Relaxed surfaces of ZrNi4In (F-43m)

Miller indices refer to the conventional cell with roughly a = 6.8 Å. A slab's termination, or an adsorbate's site, needn't be the most stable one. Unless it was free, the lattice is the bulk crystal's, which may come from another functional.

A (111) slab (4 In, 16 Ni and 4 Zr atoms), relaxed in PBEsol with the first 8 atoms held:
24
Lattice="4.8288 0 0 -2.4144 4.1818 0 0 0 29.2928" pbc="T T F"
Ni 2.414 1.394 11.934
Zr 0 2.788 12.428
Ni 1.206 0.696 13.907
Ni 3.623 0.696 13.907
Ni 2.414 2.79 13.907
In 0 2.788 15.385
Ni 0 0 15.876
Zr 2.414 1.394 16.371
In 2.414 1.394 7.445
Ni 0 2.788 7.987
Zr 0 0 8.58
Ni 2.414 0.004 9.954
Ni 1.21 2.089 9.954
Ni 3.618 2.089 9.954
In 0 0 11.479
Ni 0 1.395 17.849
Ni -1.206 3.484 17.849
Ni 1.206 3.484 17.849
In 2.414 1.394 19.301
Ni 0 2.788 19.801
Zr 0 0 20.406
Ni 2.414 0.015 21.673
Ni 1.22 2.083 21.673
Ni 3.609 2.083 21.673

A (111) slab (8 In, 32 Ni and 8 Zr atoms), relaxed in PBEsol with the first 22 atoms held:
48
Lattice="4.8288 0 0 0 8.3637 0 0 0 30.7707" pbc="T T F"
Ni 2.414 1.394 11.934
Ni 0 5.576 11.934
Zr 0 2.788 12.428
Zr 2.414 6.97 12.428
Ni 1.206 0.696 13.907
Ni 3.623 0.696 13.907
Ni 2.414 2.79 13.907
Ni 1.209 4.878 13.907
Ni 3.62 4.878 13.907
Ni 0 6.971 13.907
In 0 2.788 15.385
In 2.414 6.97 15.385
Ni 0 0 15.876
Ni 2.414 4.182 15.876
Zr 2.414 1.394 16.371
Zr 0 5.576 16.371
Ni 0 1.396 17.85
Ni 1.206 3.484 17.85
Ni 3.623 3.484 17.85
Ni 2.414 5.577 17.85
Ni 1.209 7.666 17.85
Ni 3.62 7.666 17.85
In 2.414 1.417 7.452
Ni 0 2.573 7.997
Ni 2.414 7.164 8.041
Zr 2.414 4.231 8.574
Zr 0 8.274 8.559
Ni 0 4.179 9.867
Ni 1.208 6.237 9.924
Ni 3.621 6.237 9.924
Ni 1.218 2.093 9.965
Ni 3.611 2.093 9.965
Ni 2.414 8.344 10.038
In 2.414 4.182 11.461
In 0 8.362 11.465
In 2.414 1.428 19.316
In 0 5.53 19.305
Ni 0 2.771 19.813
Ni 2.414 6.997 19.82
Zr 0 8.342 20.245
Zr 2.414 4.181 20.469
Ni 1.202 2.028 21.71
Ni 3.627 2.028 21.71
Ni 0 4.186 21.679
Ni 1.172 6.281 21.704
Ni 3.656 6.281 21.704
Ni 2.414 8.347 21.813
In 0 8.348 23.16

A (100) slab (10 In, 40 Ni and 10 Zr atoms), relaxed in PBEsol:
60
Lattice="6.8289 0 0 0 6.8289 0 0 0 32.0723" pbc="T T F"
Zr 0 0 7.944
Ni 4.385 0.637 8.484
Ni 6.192 2.444 8.481
Ni 0.637 4.385 8.481
Ni 2.444 6.192 8.484
In 2.036 2.035 8.744
In 4.793 4.794 8.744
Ni 4.3 2.533 10.019
Ni 2.529 4.296 10.019
Ni 5.986 0.847 10.215
Ni 0.842 5.982 10.215
Zr 3.414 0 10.865
Zr 0 3.414 10.864
Ni 2.56 2.553 11.704
Ni 4.269 4.275 11.704
Ni 0.859 0.852 11.838
Ni 5.97 5.977 11.838
In 5.106 1.721 12.632
In 1.722 5.108 12.632
Ni 2.591 0.881 13.48
Ni 0.882 2.59 13.465
Ni 5.947 4.238 13.465
Ni 4.238 5.948 13.48
Zr 0 0 14.333
Zr 3.414 3.414 14.329
Ni 4.283 0.837 15.191
Ni 5.993 2.547 15.169
Ni 0.836 4.282 15.169
Ni 2.546 5.992 15.191
In 1.709 1.707 16.036
In 5.12 5.122 16.036
Ni 5.993 0.867 16.904
Ni 4.283 2.577 16.881
Ni 2.546 4.252 16.881
Ni 0.836 5.961 16.904
Zr 3.414 0 17.743
Zr 0 3.414 17.739
Ni 0.882 0.824 18.607
Ni 2.591 2.533 18.593
Ni 4.238 4.296 18.593
Ni 5.947 6.005 18.607
In 5.106 1.694 19.441
In 1.722 5.135 19.441
Ni 0.859 2.563 20.234
Ni 5.97 4.266 20.234
Ni 2.56 0.861 20.368
Ni 4.269 5.968 20.368
Zr 0 0 21.208
Zr 3.414 3.414 21.207
Ni 5.986 2.568 21.857
Ni 0.842 4.261 21.857
Ni 4.3 0.882 22.053
Ni 2.529 5.947 22.053
In 2.036 1.379 23.328
In 4.793 5.45 23.328
Ni 6.192 0.97 23.591
Ni 4.385 2.777 23.589
Ni 2.444 4.052 23.589
Ni 0.637 5.859 23.591
Zr 0 3.414 24.128

A (110) slab (5 In, 20 Ni and 5 Zr atoms), relaxed in PBEsol:
30
Lattice="4.8288 0 0 0 6.8289 0 0 0 27.0748" pbc="T T F"
Ni 0 2.782 7.764
In 0 5.297 8.419
Ni 1.207 0.88 8.823
Ni 3.622 0.88 8.823
Zr 2.414 3.403 8.831
Ni 2.414 5.892 9.782
Ni 0 2.517 10.005
Ni 1.203 4.238 11.119
Ni 3.625 4.238 11.119
Zr 0 6.733 11.086
In 2.414 1.648 11.178
Ni 0 2.543 12.35
Ni 2.414 5.955 12.297
Ni 1.202 0.811 13.537
Ni 3.626 0.811 13.537
Zr 2.414 3.403 13.537
In 0 5.109 13.537
Ni 0 2.543 14.725
Ni 2.414 5.955 14.778
In 2.414 1.648 15.897
Ni 1.203 4.238 15.955
Ni 3.625 4.238 15.955
Zr 0 6.733 15.989
Ni 0 2.517 17.07
Ni 2.414 5.892 17.292
Zr 2.414 3.403 18.244
Ni 1.207 0.88 18.252
Ni 3.622 0.88 18.252
In 0 5.297 18.656
Ni 0 2.782 19.311

A (311) slab (5 In, 20 Ni and 5 Zr atoms), relaxed in PBEsol with the first 11 atoms held:
30
Lattice="4.8288 0 0 -2.4144 8.0076 0 0 0 24.5231" pbc="T T F"
Ni 1.209 2.547 10.59
Ni 3.62 2.547 10.59
Ni 0 6.551 10.587
In 2.414 5.096 10.846
Ni 2.414 0.73 11.618
Zr 0 4.368 12.39
Ni 2.414 2.911 12.646
Ni -1.209 6.915 12.649
Ni 1.209 6.915 12.649
In 0 1.456 12.905
Ni 2.414 5.097 13.677
Ni 2.414 7.936 7.759
In 2.414 0.554 8.335
Zr 2.414 3.574 8.437
Ni 0 2.1 8.541
Ni -1.236 6.1 8.616
Ni 1.236 6.1 8.616
Ni 0 4.317 9.514
Zr 0 0.037 10.293
Zr 2.414 0.75 14.456
Ni 1.208 3.262 14.721
Ni 3.621 3.262 14.721
Ni 2.414 7.312 14.678
In 0 5.835 14.958
Ni 0 1.465 15.805
Zr 2.414 5.04 16.375
Ni -1.161 7.604 16.636
Ni 1.161 7.604 16.636
Ni 0 3.758 16.701
In 2.414 2.114 17.155

A (331) slab (7 In, 28 Ni and 7 Zr atoms), relaxed in PBEsol with the first 16 atoms held:
42
Lattice="4.8288 0 0 2.4144 10.524 0 0 0 25.7719" pbc="T T F"
Ni 2.414 0.001 11.219
Ni 3.623 5.261 11.221
Ni 6.035 5.261 11.221
In 2.414 2.769 11.808
Ni 2.414 7.202 12.005
Zr 4.829 1.108 12.2
Ni 4.829 3.878 12.786
Ni 3.62 9.138 12.788
Ni 6.037 9.138 12.788
In 4.829 6.647 13.375
Ni 2.414 0.555 13.572
Zr 2.414 4.985 13.767
Ni 1.209 2.492 14.354
Ni 3.62 2.492 14.354
Ni 2.414 7.755 14.352
In 0 0 14.942
Zr 4.829 0.216 7.792
Ni 4.829 3.003 8.21
In 4.829 5.662 8.35
Ni 3.62 8.147 8.305
Ni 6.038 8.147 8.305
Ni 4.829 10.083 8.803
Zr 2.414 3.857 9.102
Ni 2.414 6.519 9.548
Ni 1.216 1.433 9.648
Ni 3.613 1.433 9.648
In 2.414 9.398 10.336
Ni 4.829 3.33 10.499
Zr 4.829 7.678 10.613
Ni 4.829 4.435 15.119
Zr 4.829 8.864 15.32
Ni 2.414 1.115 15.868
Ni 3.632 6.387 15.892
Ni 6.025 6.387 15.892
Ni 2.414 8.341 16.691
Zr 4.829 2.275 16.801
In 2.414 4.181 16.894
Ni 4.829 4.934 17.406
Ni 3.637 10.256 17.37
Ni 6.021 10.256 17.37
Ni 2.414 1.815 18.022
In 4.829 7.659 18.016

A (211) slab (8 In, 32 Ni and 8 Zr atoms), relaxed in PBEsol with the first 18 atoms held:
48
Lattice="4.8288 0 0 0 11.828 0 0 0 25.4571" pbc="T T F"
Ni 1.206 10.349 10.987
Ni 3.623 10.349 10.987
In 0 0.986 11.683
Ni 2.414 2.464 11.682
Zr 0 3.943 11.683
Ni 0 8.38 11.683
Ni 1.209 6.406 12.381
Ni 3.62 6.406 12.381
Zr 2.414 0 13.077
Ni 2.414 4.437 13.077
In 2.414 8.871 13.077
Ni 0 10.349 13.076
Ni 1.206 2.464 13.775
Ni 3.623 2.464 13.775
Ni 0 0.495 14.471
In 0 4.928 14.471
Ni 2.414 6.406 14.47
Zr 0 7.885 14.471
In 2.414 0.891 7.393
Ni 0 2.227 7.594
Zr 2.414 3.862 7.683
Ni 2.414 8.312 7.779
Ni 1.238 6.325 8.279
Ni 3.591 6.325 8.279
In 0 8.811 8.506
Ni 0 4.388 8.809
Ni 2.414 10.411 8.825
Zr 0 11.816 8.969
Ni 1.219 2.469 9.611
Ni 3.61 2.469 9.611
Ni 2.414 0.495 10.302
In 2.414 4.968 10.344
Ni 0 6.4 10.282
Zr 2.414 7.952 10.266
Ni 1.208 10.328 15.171
Ni 3.621 10.328 15.171
In 2.414 1 15.844
Ni 0 2.451 15.829
Ni 2.414 8.374 15.911
Zr 2.414 3.997 15.993
Ni 1.17 6.395 16.492
Ni 3.659 6.395 16.492
Zr 0 11.768 17.101
Ni 0 4.382 17.151
Ni 2.414 10.453 17.209
In 0 8.761 17.373
Ni 1.229 2.358 17.795
Ni 3.6 2.358 17.795

A (210) slab (7 In, 28 Ni and 7 Zr atoms), relaxed in PBEsol with the first 15 atoms held:
42
Lattice="6.8289 0 0 -3.4145 7.6349 0 0 0 25.3085" pbc="T T F"
Ni 0.853 3.435 10.934
Ni 2.562 7.252 10.936
Zr 0 6.108 11.317
Ni 4.267 1.146 11.701
Ni 2.562 4.964 11.699
In -1.707 3.817 12.081
Ni 2.562 2.671 12.463
Ni -2.562 6.489 12.461
Zr 0 1.527 12.844
Ni 2.562 0.383 13.226
Ni 0.853 4.2 13.228
In 1.707 6.871 13.608
Ni 4.267 1.908 13.988
Ni -0.853 5.725 13.99
Zr 3.414 4.581 14.371
In 5.151 2.412 7.577
Ni 2.645 1.29 8.082
Ni 4.006 4.872 8.074
Zr 3.377 7.59 8.455
In 1.423 5.264 8.609
Ni 0.806 2.601 8.665
Ni -0.946 6.596 8.749
Ni 4.353 0.291 9.313
Ni -0.888 4.234 9.423
Zr 3.326 3.154 9.822
Ni 5.952 1.92 10.183
Ni 4.257 5.749 10.22
In 1.731 0.798 10.599
Ni -0.847 3.419 14.725
Ni -2.598 7.2 14.755
In 1.731 2.24 15.066
Ni 0.838 4.94 15.45
Ni 5.946 1.118 15.551
Zr 0.001 7.587 15.956
Ni 4.275 2.758 16.307
Ni 2.482 6.469 16.279
Ni 2.468 4.153 16.928
Ni 0.88 0.348 16.954
In -1.999 5.406 17.086
Zr -0.099 3.041 17.189
Ni 2.451 1.9 17.55
Ni 0.558 5.583 17.615
